Relaxed surfaces of BaTh2N6C2 (R-3m)

Miller indices refer to the conventional cell with roughly a = 4.1 Å, c = 41.0 Å. A slab's termination, or an adsorbate's site, needn't be the most stable one. Unless it was free, the lattice is the bulk crystal's, which may come from another functional.

A (01-15) slab (4 Ba, 8 C, 24 N and 8 Th atoms), relaxed in r2SCAN:
44
Lattice="4.0277 0 0 2.0138 14.884 0 0 0 27.1908" pbc="T T F"
N 2.014 4.92 8.263
N 2.014 10.138 8.316
Ba 4.028 3.188 8.453
C 2.014 6.061 8.695
C 2.014 0.097 8.819
N 4.028 13.751 8.81
N 2.014 1.327 8.889
Th 4.028 9.074 8.905
N 2.014 7.216 9.143
Th 2.014 12.055 9.373
N 4.028 11.089 10.091
N 4.028 3.211 11.203
N 4.028 8.425 11.169
C 4.028 4.355 11.654
Ba 2.014 1.397 11.766
Th 2.014 7.361 11.853
N 2.014 12.228 12.015
N 4.028 5.497 12.11
C 2.014 13.424 12.31
Th 4.028 10.443 12.356
N 2.014 14.612 12.598
N 2.014 9.393 13.04
N 2.014 6.751 14.151
N 2.014 1.532 14.593
Th 4.028 5.701 14.835
C 2.014 2.72 14.881
N 4.028 10.648 15.081
N 2.014 3.917 15.175
Th 2.014 8.783 15.338
Ba 2.014 14.747 15.425
C 4.028 11.79 15.537
N 4.028 7.719 16.022
N 4.028 12.934 15.987
N 4.028 5.055 17.1
Th 2.014 4.089 17.818
N 2.014 8.929 18.048
Th 4.028 7.07 18.285
N 2.014 14.817 18.302
C 4.028 1.163 18.372
N 4.028 2.394 18.381
C 2.014 10.083 18.496
Ba 4.028 12.956 18.737
N 2.014 6.006 18.874
N 2.014 11.225 18.928

A (01-15) slab (6 Ba, 12 C, 36 N and 12 Th atoms), relaxed in r2SCAN with the first 22 atoms held:
66
Lattice="4.0277 0 0 2.0138 14.884 0 0 0 33.6128" pbc="T T F"
N 2.014 6.808 14.322
N 2.014 1.754 14.704
N 4.028 10.767 14.739
C 2.014 2.884 15.183
Th 4.028 5.826 15.168
Th 2.014 8.956 15.233
C 4.028 11.898 15.219
Ba 2.014 14.833 15.201
N 2.014 4.015 15.663
N 4.028 13.028 15.698
N 4.028 7.974 16.08
N 4.028 5.445 17.533
N 4.028 0.391 17.915
N 2.014 9.404 17.95
C 4.028 1.521 18.394
Th 2.014 4.464 18.379
Th 4.028 7.593 18.444
C 2.014 10.536 18.43
Ba 4.028 13.471 18.412
N 4.028 2.653 18.874
N 2.014 11.666 18.909
N 2.014 6.612 19.291
N 2.014 4.651 8.237
N 2.014 9.786 8.187
Ba 4.028 2.929 8.461
N 4.028 13.51 8.56
C 2.014 5.767 8.734
Th 4.028 8.756 8.844
C 4.028 14.722 8.772
N 2.014 1.051 9.009
Th 2.014 11.79 9.104
N 2.014 6.898 9.238
N 4.028 10.852 9.873
N 4.028 8.241 11.149
N 4.028 3.23 11.188
N 2.014 12.194 11.702
Ba 2.014 1.457 11.818
C 4.028 4.308 11.785
Th 2.014 7.223 11.937
C 2.014 13.371 12.067
Th 4.028 10.359 12.154
N 4.028 5.38 12.388
N 2.014 14.54 12.433
N 2.014 9.348 12.916
N 2.014 4.072 20.697
N 4.028 8.04 21.225
N 4.028 13.763 21.18
C 2.014 0.049 21.546
Th 4.028 3.061 21.459
Th 2.014 6.196 21.675
C 4.028 9.111 21.828
Ba 2.014 11.963 21.795
N 2.014 1.226 21.911
N 4.028 10.189 22.425
N 4.028 5.179 22.464
N 4.028 2.568 23.74
N 2.014 6.522 24.375
Th 2.014 1.63 24.509
N 2.014 12.368 24.604
Th 4.028 4.663 24.768
C 2.014 13.582 24.84
C 2.014 7.653 24.878
N 2.014 14.793 25.052
Ba 4.028 10.491 25.152
N 2.014 3.633 25.426
N 2.014 8.769 25.376
